Relaxed point defects in Bi2O3 (Pccn)

Each is one defect in a periodic cell, named by the atoms that it adds and removes. Nearby atoms may have rearranged, and its site needn't be the most stable one. Unless it was free, the lattice is the bulk crystal's, which may come from another functional.

Bi in place of one O atom (Bi33O47, charge -1), loosely relaxed in r2SCAN:
80
Lattice="0 0 -11.2043 10.2383 0 -5.6022 0 -12.6881 0" pbc="T T T"
O 9.667 -0.699 -15.814
Bi 10.062 -4.774 -14.957
Bi 7.897 -1.576 -14.984
O 6.967 -11.989 -14.922
O 6.231 -9.521 -14.114
O 8.867 -3.249 -13.889
Bi 5.198 -7.922 -13.028
O 9.612 -5.656 -12.992
O 4.533 -5.554 -13.043
Bi 7.197 -11.077 -12.932
O 8.116 -0.918 -12.934
Bi 7.731 -4.977 -12.267
O 7.009 -7.224 -12.217
O 1.968 -6.936 -12.178
Bi 2.782 -4.672 -12.245
Bi 4.965 -1.573 -12.245
O 5.413 -11.947 -12.138
Bi 9.851 -2.06 -12.077
O 6.134 -9.537 -11.27
O 1.423 -9.41 -11.343
O 3.862 -3.115 -11.121
O 8.404 -3.282 -11.008
Bi 0.412 -11.015 -10.25
O 8.212 -5.808 -10.296
O 3.184 -5.515 -10.251
Bi 7.386 -8.082 -10.199
Bi 2.468 -7.841 -10.204
O 4.678 -0.819 -10.172
Bi 5.239 -11.178 -10.063
O 9.575 -0.933 -10.141
O 2.337 -11.769 -9.668
O 7.116 -11.925 -9.376
O 5.73 -7.077 -9.351
O 0.69 -7.014 -9.388
Bi 9.877 -4.823 -9.441
Bi 4.932 -4.714 -9.404
Bi 2.853 -1.574 -9.446
Bi 7.794 -1.633 -9.311
O 1.648 -9.296 -8.563
O 6.449 -9.485 -8.465
O 3.849 -3.152 -8.309
O 8.869 -3.244 -8.246
Bi 2.76 -10.966 -7.603
O 9.546 -5.685 -7.481
O 3.319 -0.652 -7.518
Bi 7.543 -11.085 -7.392
Bi 0.33 -7.973 -7.417
Bi 5.343 -7.936 -7.367
O 4.512 -5.596 -7.448
O 8.29 -0.719 -7.345
Bi 0.128 -11.876 -7.123
O 5.814 -11.994 -6.581
O 1.99 -7.005 -6.557
Bi 2.758 -4.738 -6.622
Bi 7.912 -4.722 -6.555
Bi 4.97 -1.611 -6.625
Bi 10.043 -1.578 -6.579
O 7.051 -7.05 -6.496
O 6.444 -9.534 -5.697
O 1.238 -9.406 -5.604
O 9.075 -3.216 -5.473
O 3.845 -3.143 -5.526
Bi 5.303 -11.097 -4.661
O 4.508 -0.715 -4.675
Bi 2.401 -7.906 -4.568
Bi 7.445 -7.934 -4.553
O 8.354 -5.654 -4.608
O 3.156 -5.541 -4.625
Bi 0.224 -10.949 -4.357
O 5.696 -7.044 -3.77
Bi 4.91 -4.692 -3.847
Bi 2.764 -1.574 -3.844
O 2.012 -11.934 -3.741
O 0.667 -7.03 -3.741
O 1.582 -9.404 -2.865
O 3.851 -3.142 -2.738
Bi 2.525 -11.137 -1.775
Bi 0.325 -7.956 -1.78
O 3.166 -0.759 -1.836
O 0.718 -11.932 -1.003

Bi in place of one O atom (Bi33O47, charge -3), loosely relaxed in r2SCAN:
80
Lattice="0 0 -11.2043 10.2383 0 -5.6022 0 -12.6881 0" pbc="T T T"
O 9.756 -0.761 -15.891
O 7.176 -11.935 -14.991
Bi 10.081 -4.764 -14.985
Bi 7.963 -1.538 -15.038
O 6.432 -9.495 -14.086
O 8.936 -3.188 -13.913
Bi 7.404 -11.163 -12.963
Bi 5.286 -8.006 -12.992
O 4.539 -5.59 -13.013
O 9.616 -5.615 -13.035
O 8.268 -0.78 -13.043
O 5.577 -12.016 -12.272
Bi 7.725 -4.942 -12.304
Bi 4.944 -1.628 -12.281
O 7.018 -7.161 -12.165
O 2.044 -7.019 -12.172
Bi 2.774 -4.744 -12.216
Bi 9.751 -2.015 -12
O 6.255 -9.526 -11.276
O 1.352 -9.436 -11.245
O 7.985 -3.028 -11.181
O 3.847 -3.145 -11.115
O 2.257 -12.041 -10.387
Bi 0.338 -11.215 -10.304
O 8.327 -5.705 -10.346
Bi 5.161 -11.195 -10.17
Bi 7.432 -8.074 -10.172
O 3.185 -5.548 -10.22
O 4.687 -0.818 -10.235
Bi 2.485 -7.913 -10.147
O 9.387 -0.853 -10.136
O 0.694 -7.018 -9.462
Bi 9.991 -4.884 -9.356
Bi 4.921 -4.696 -9.399
Bi 2.849 -1.482 -9.415
O 6.965 -11.978 -9.308
O 5.779 -7.049 -9.34
Bi 7.635 -1.656 -9.299
O 6.501 -9.456 -8.454
O 1.876 -9.142 -8.291
O 8.848 -3.234 -8.317
O 3.906 -3.136 -8.285
Bi 0.26 -7.987 -7.452
O 4.469 -5.626 -7.464
O 3.436 -0.606 -7.496
Bi 7.51 -11.108 -7.385
Bi 5.365 -7.939 -7.362
O 9.55 -5.646 -7.403
Bi 3.253 -10.684 -7.327
O 8.181 -0.775 -7.284
Bi 0.623 -11.957 -7.174
Bi 10.015 -1.589 -6.718
Bi 2.761 -4.738 -6.601
Bi 5.008 -1.628 -6.583
O 5.799 -11.984 -6.499
O 7.049 -7.007 -6.47
O 1.768 -6.904 -6.458
Bi 7.885 -4.699 -6.547
O 6.438 -9.505 -5.675
O 3.857 -3.159 -5.5
O 9.089 -3.196 -5.523
O 0.624 -9.159 -5.445
O 3.207 -5.617 -4.653
Bi 5.32 -11.067 -4.584
Bi 2.231 -8.009 -4.621
O 8.32 -5.591 -4.581
O 4.537 -0.735 -4.615
Bi 7.474 -7.939 -4.547
Bi 0.128 -11.068 -4.36
Bi 2.762 -1.585 -3.866
Bi 4.912 -4.746 -3.815
O 1.947 -11.991 -3.717
O 5.735 -7.06 -3.73
O 0.707 -6.941 -3.566
O 1.457 -9.476 -2.843
O 3.798 -3.194 -2.74
O 3.127 -0.811 -1.84
Bi 2.395 -11.254 -1.673
Bi 0.349 -8.019 -1.679
O 0.41 -11.868 -1.238

Bi in place of one O atom (Bi33O47, charge +2, atomic moments summing to 0.8 μB), loosely relaxed in r2SCAN:
80
Lattice="0 0 -11.2043 10.2383 0 -5.6022 0 -12.6881 0" pbc="T T T"
O 9.775 -0.708 -15.928
Bi 9.983 -4.711 -15.068
O 7.015 -11.925 -15.024
Bi 8.052 -1.471 -14.985
O 6.135 -9.481 -14.155
O 9.05 -3.113 -13.864
Bi 7.27 -10.931 -13.061
O 4.511 -5.575 -13.065
O 9.568 -5.604 -13.083
O 8.759 -0.541 -13.109
Bi 5.187 -7.849 -12.988
Bi 5.018 -1.651 -12.273
O 5.692 -12.026 -12.181
O 7.02 -7.116 -12.198
Bi 7.792 -4.868 -12.2
Bi 2.786 -4.725 -12.212
Bi 10.077 -1.917 -12.154
O 2.038 -7.025 -12.078
O 6.297 -9.546 -11.331
O 1.446 -9.474 -11.225
O 3.945 -3.204 -11.132
O 8.835 -3.229 -11.099
Bi 0.322 -11.113 -10.316
O 8.276 -5.699 -10.259
Bi 5.386 -11.187 -10.177
Bi 7.418 -8.022 -10.197
O 3.193 -5.588 -10.222
O 4.689 -0.852 -10.246
O 9.745 -0.784 -10.236
Bi 2.418 -7.848 -10.102
O 2.199 -11.928 -9.695
Bi 2.892 -1.727 -9.574
O 7.186 -11.92 -9.368
O 0.58 -7.065 -9.425
O 5.692 -7.108 -9.384
Bi 4.958 -4.807 -9.379
Bi 9.982 -4.815 -9.355
Bi 7.933 -1.543 -9.41
O 6.424 -9.51 -8.505
O 1.242 -9.591 -8.268
O 3.848 -3.213 -8.311
O 8.923 -3.191 -8.279
Bi 2.966 -11.223 -7.801
O 3.273 -0.737 -7.6
Bi 0.021 -7.808 -7.486
O 8.378 -0.683 -7.45
Bi 5.292 -7.978 -7.397
O 4.463 -5.662 -7.434
O 9.574 -5.646 -7.382
Bi 7.439 -11.069 -7.342
Bi 0.203 -11.154 -6.846
O 5.658 -11.989 -6.654
Bi 2.709 -4.784 -6.655
Bi 10.045 -1.69 -6.667
O 1.753 -7.078 -6.57
Bi 7.836 -4.755 -6.585
Bi 4.907 -1.7 -6.622
O 6.983 -7.054 -6.531
O 6.314 -9.533 -5.728
O 3.701 -3.166 -5.539
O 8.931 -3.15 -5.482
O 0.661 -9.468 -5.374
Bi 5.236 -11.151 -4.66
O 3.099 -5.665 -4.686
O 4.502 -0.772 -4.675
Bi 2.223 -7.979 -4.647
Bi 7.332 -7.951 -4.582
O 8.218 -5.585 -4.598
Bi 4.841 -4.76 -3.886
Bi 0.185 -11.054 -3.789
O 5.604 -7.048 -3.776
Bi 2.765 -1.585 -3.784
O 2.114 -11.895 -3.648
O 0.671 -7.042 -3.605
O 1.496 -9.488 -2.751
O 3.816 -3.181 -2.724
O 3.247 -0.753 -1.781
Bi 0.324 -7.955 -1.652
Bi 2.631 -11.153 -1.645
O 0.739 -11.906 -1.099

Bi in place of one O atom (Bi33O47, charge +4, atomic moments summing to 0.8 μB), loosely relaxed in r2SCAN:
80
Lattice="0 0 -11.2043 10.2383 0 -5.6022 0 -12.6881 0" pbc="T T T"
O 9.585 -0.861 -16.045
Bi 10.1 -11.569 -15.375
Bi 7.81 -1.616 -15.091
O 7.01 -11.984 -14.952
Bi 10.108 -4.68 -14.984
O 6.302 -9.53 -14.114
O 8.862 -3.19 -14.001
O 8.384 -0.667 -13.249
O 4.383 -5.672 -13.071
O 9.601 -5.629 -13.057
Bi 7.335 -11.055 -12.962
Bi 5.142 -7.953 -13.04
O 6.921 -7.082 -12.287
Bi 7.771 -4.81 -12.349
Bi 9.973 -1.685 -12.302
O 5.603 -11.93 -12.154
Bi 2.861 -4.57 -12.164
Bi 4.874 -1.46 -12.245
O 6.196 -9.502 -11.328
O 8.793 -3.163 -11.216
O 2.665 -8.415 -11.119
O 4.014 -3.19 -11.074
Bi 0.615 -8.577 -10.804
O 8.176 -5.605 -10.353
O 9.511 -0.686 -10.402
Bi 7.349 -7.943 -10.326
O 4.491 -0.707 -10.249
Bi 5.256 -11.083 -10.127
O 3.378 -5.548 -10.12
Bi 9.961 -4.674 -9.721
Bi 7.791 -1.556 -9.512
O 7.054 -11.961 -9.417
Bi 2.835 -1.658 -9.355
O 1.79 -12.187 -9.301
O 5.719 -7.068 -9.298
O 0.964 -6.96 -9.274
Bi 5.149 -4.648 -9.294
Bi 3.147 -7.461 -9.232
O 1.068 -9.57 -8.71
O 6.436 -9.548 -8.485
O 9.004 -3.16 -8.438
Bi 9.944 -7.948 -8.175
O 4.024 -3.115 -8.219
O 9.7 -5.728 -7.756
Bi 2.36 -11.139 -7.484
O 8.269 -0.787 -7.521
Bi 7.508 -11.159 -7.415
O 4.583 -5.603 -7.411
O 3.233 -0.681 -7.425
Bi 0.259 -7.903 -7.311
Bi 5.595 -8.054 -7.192
Bi 9.966 -1.842 -6.858
O 2.144 -7.16 -6.783
Bi 8.015 -4.966 -6.656
O 0.651 -12.027 -6.626
O 5.732 -11.943 -6.567
Bi 2.843 -4.671 -6.631
O 7.408 -7.231 -6.533
Bi 4.933 -1.557 -6.516
O 1.345 -9.575 -5.803
O 6.557 -9.55 -5.645
O 9.113 -3.338 -5.639
O 3.8 -3.132 -5.428
Bi 0.08 -11.147 -4.762
Bi 2.466 -7.969 -4.722
O 8.578 -5.773 -4.724
O 3.134 -5.636 -4.692
Bi 5.314 -11.077 -4.606
O 4.427 -0.671 -4.55
Bi 7.47 -7.989 -4.385
O 0.567 -7.083 -4.326
O 5.661 -7.069 -3.837
Bi 4.816 -4.739 -3.811
Bi 2.675 -1.556 -3.774
O 1.593 -11.978 -3.539
O 1.516 -9.211 -2.84
O 3.612 -3.24 -2.651
Bi 2.325 -10.957 -1.811
O 3.048 -0.695 -1.785
O 0.576 -10.837 -0.494

Bi in place of one O atom (Bi33O47, charge -2, atomic moments summing to 0.7 μB), loosely relaxed in r2SCAN:
80
Lattice="0 0 -11.2043 10.2383 0 -5.6022 0 -12.6881 0" pbc="T T T"
O 9.762 -0.76 -15.871
Bi 7.963 -1.568 -15.051
O 7.131 -11.945 -14.981
Bi 10.071 -4.776 -14.971
O 6.404 -9.508 -14.096
O 8.874 -3.231 -13.916
O 8.257 -0.793 -13.052
Bi 7.398 -11.14 -12.963
Bi 5.272 -7.995 -13.014
O 4.531 -5.592 -13.042
O 9.609 -5.635 -13.025
Bi 7.704 -4.973 -12.299
Bi 4.982 -1.624 -12.296
O 5.578 -11.981 -12.234
O 7.014 -7.189 -12.16
O 2.023 -6.999 -12.166
Bi 2.788 -4.726 -12.213
Bi 9.682 -2.077 -11.975
O 6.263 -9.546 -11.277
O 1.34 -9.42 -11.253
O 7.869 -3.017 -11.187
O 3.901 -3.151 -11.131
Bi 0.36 -11.198 -10.274
O 8.315 -5.707 -10.337
O 4.717 -0.823 -10.259
O 2.302 -11.969 -10.22
Bi 5.223 -11.194 -10.169
Bi 7.42 -8.076 -10.16
Bi 2.499 -7.901 -10.164
O 3.204 -5.54 -10.224
O 9.375 -0.9 -10.118
Bi 2.869 -1.492 -9.474
O 0.723 -7.02 -9.425
Bi 9.987 -4.88 -9.359
Bi 4.937 -4.683 -9.393
O 7.025 -11.97 -9.328
O 5.766 -7.056 -9.336
Bi 7.616 -1.665 -9.272
O 6.452 -9.48 -8.467
O 1.86 -9.198 -8.35
O 8.841 -3.249 -8.309
O 3.894 -3.123 -8.293
O 3.465 -0.57 -7.583
Bi 7.515 -11.103 -7.379
Bi 3.106 -10.805 -7.385
Bi 0.288 -7.996 -7.447
Bi 5.348 -7.933 -7.362
O 9.552 -5.659 -7.417
O 4.483 -5.603 -7.446
O 8.192 -0.76 -7.267
Bi 0.512 -11.982 -7.11
Bi 10.017 -1.588 -6.699
Bi 2.749 -4.721 -6.628
Bi 7.889 -4.702 -6.558
Bi 4.994 -1.621 -6.597
O 5.803 -11.987 -6.507
O 7.057 -7.031 -6.501
O 1.826 -6.934 -6.481
O 6.42 -9.508 -5.686
O 0.789 -9.203 -5.47
O 9.083 -3.198 -5.517
O 3.803 -3.125 -5.517
Bi 5.347 -11.082 -4.579
Bi 2.277 -7.938 -4.583
Bi 7.476 -7.936 -4.567
O 3.162 -5.576 -4.649
O 8.337 -5.622 -4.606
O 4.513 -0.718 -4.633
Bi 0.169 -11.01 -4.333
Bi 4.891 -4.726 -3.832
Bi 2.748 -1.564 -3.844
O 1.99 -11.944 -3.709
O 5.736 -7.057 -3.745
O 0.695 -6.957 -3.591
O 1.482 -9.454 -2.834
O 3.806 -3.175 -2.742
O 3.146 -0.787 -1.819
Bi 2.431 -11.217 -1.676
Bi 0.338 -8.017 -1.668
O 0.476 -11.876 -1.186
